Relaxed surfaces of GaMnO3 (C2/m)

Miller indices refer to the conventional cell with roughly a = 12.8 Å, b = 3.0 Å, c = 5.8 Å, beta = 103.4°. A slab's termination, or an adsorbate's site, needn't be the most stable one. Unless it was free, the lattice is the bulk crystal's, which may come from another functional.

A (100) slab with OH added as an adsorbate (8 Ga, 1 H, 8 Mn and 25 O atoms, net moment 1 μB), relaxed in r2SCAN with the first 26 atoms held:
42
Lattice="5.6873 0 0 0.0176 5.9279 0 0 0 25.1587" pbc="T T F"
O 0.173 0.002 5.937
O 0.182 2.966 5.937
O 2.668 2.961 5.931
O 2.677 5.925 5.931
Mn 1.42 1.481 6.099
Mn 1.429 4.445 6.099
Ga 4.266 2.963 6.908
Ga 4.275 5.927 6.908
O 4.263 1.481 7.955
O 4.272 4.445 7.955
O 1.438 1.482 8.19
O 1.446 4.446 8.19
Ga 1.413 0 9.222
Ga 1.422 2.964 9.222
Mn 4.286 1.483 10.079
Mn 4.294 4.447 10.079
O 5.513 0.002 10.19
O 2.998 2.963 10.244
O 5.521 2.966 10.19
O 3.007 5.927 10.244
O 4.04 1.485 12.415
O 4.049 4.449 12.415
O 1.517 1.482 12.468
O 1.526 4.445 12.468
Mn 2.744 0.001 12.58
Mn 2.753 2.965 12.58
Ga 5.617 1.468 13.457
Ga 5.626 4.464 13.457
O 5.601 2.966 14.452
O 2.777 0.003 14.646
O 5.599 0.002 14.551
O 2.786 2.967 14.656
Ga 2.773 1.48 15.689
Ga 2.781 4.455 15.69
Mn 5.619 2.966 16.52
O 1.164 1.484 16.619
O 4.369 1.482 16.648
O 1.173 4.444 16.619
O 4.378 4.456 16.648
Mn 5.609 0.002 16.656
O 5.642 0.003 18.442
H 4.732 0.02 18.763

A (100) slab (8 Ga, 8 Mn and 24 O atoms), relaxed in HSE06+D4 with the first 26 atoms held:
40
Lattice="5.6873 0 0 0.0176 5.9279 0 0 0 25.1587" pbc="T T F"
O 0.173 0.002 5.937
O 0.182 2.966 5.937
O 2.668 2.961 5.931
O 2.677 5.925 5.931
Mn 1.42 1.481 6.099
Mn 1.429 4.445 6.099
Ga 4.266 2.963 6.908
Ga 4.275 5.927 6.908
O 4.263 1.481 7.955
O 4.272 4.445 7.955
O 1.438 1.482 8.19
O 1.446 4.446 8.19
Ga 1.413 0 9.222
Ga 1.422 2.964 9.222
Mn 4.286 1.483 10.079
Mn 4.294 4.447 10.079
O 5.513 0.002 10.19
O 2.998 2.963 10.244
O 5.521 2.966 10.19
O 3.007 5.927 10.244
O 4.04 1.485 12.415
O 4.049 4.449 12.415
O 1.517 1.482 12.468
O 1.526 4.445 12.468
Mn 2.744 0.001 12.58
Mn 2.753 2.965 12.58
Ga 5.618 1.484 13.422
Ga 5.626 4.448 13.422
O 5.591 0.002 14.445
O 5.6 2.966 14.445
O 2.767 0.002 14.696
O 2.776 2.966 14.696
Ga 2.771 1.484 15.732
Ga 2.78 4.448 15.732
Mn 5.607 0.002 16.524
Mn 5.616 2.966 16.524
O 1.161 1.482 16.691
O 4.375 1.486 16.699
O 1.17 4.446 16.691
O 4.384 4.45 16.699

A (100) slab with OH added as an adsorbate (8 Ga, 1 H, 8 Mn and 25 O atoms, net moment 1 μB), relaxed in HSE06+D4 with the first 26 atoms held:
42
Lattice="5.6873 0 0 0.0176 5.9279 0 0 0 25.1587" pbc="T T F"
O 0.173 0.002 5.937
O 0.182 2.966 5.937
O 2.668 2.961 5.931
O 2.677 5.925 5.931
Mn 1.42 1.481 6.099
Mn 1.429 4.445 6.099
Ga 4.266 2.963 6.908
Ga 4.275 5.927 6.908
O 4.263 1.481 7.955
O 4.272 4.445 7.955
O 1.438 1.482 8.19
O 1.446 4.446 8.19
Ga 1.413 0 9.222
Ga 1.422 2.964 9.222
Mn 4.286 1.483 10.079
Mn 4.294 4.447 10.079
O 5.513 0.002 10.19
O 2.998 2.963 10.244
O 5.521 2.966 10.19
O 3.007 5.927 10.244
O 4.04 1.485 12.415
O 4.049 4.449 12.415
O 1.517 1.482 12.468
O 1.526 4.445 12.468
Mn 2.744 0.001 12.58
Mn 2.753 2.965 12.58
Ga 5.618 1.467 13.437
Ga 5.627 4.464 13.437
O 5.598 2.966 14.42
O 5.599 0.002 14.523
O 2.779 0.002 14.639
O 2.787 2.966 14.654
Ga 2.771 1.478 15.669
Ga 2.78 4.454 15.668
Mn 5.617 2.966 16.478
Mn 5.609 0.001 16.607
O 1.153 1.481 16.578
O 4.376 1.478 16.612
O 1.163 4.446 16.578
O 4.386 4.458 16.609
O 5.658 5.927 18.388
H 4.731 0.034 18.705
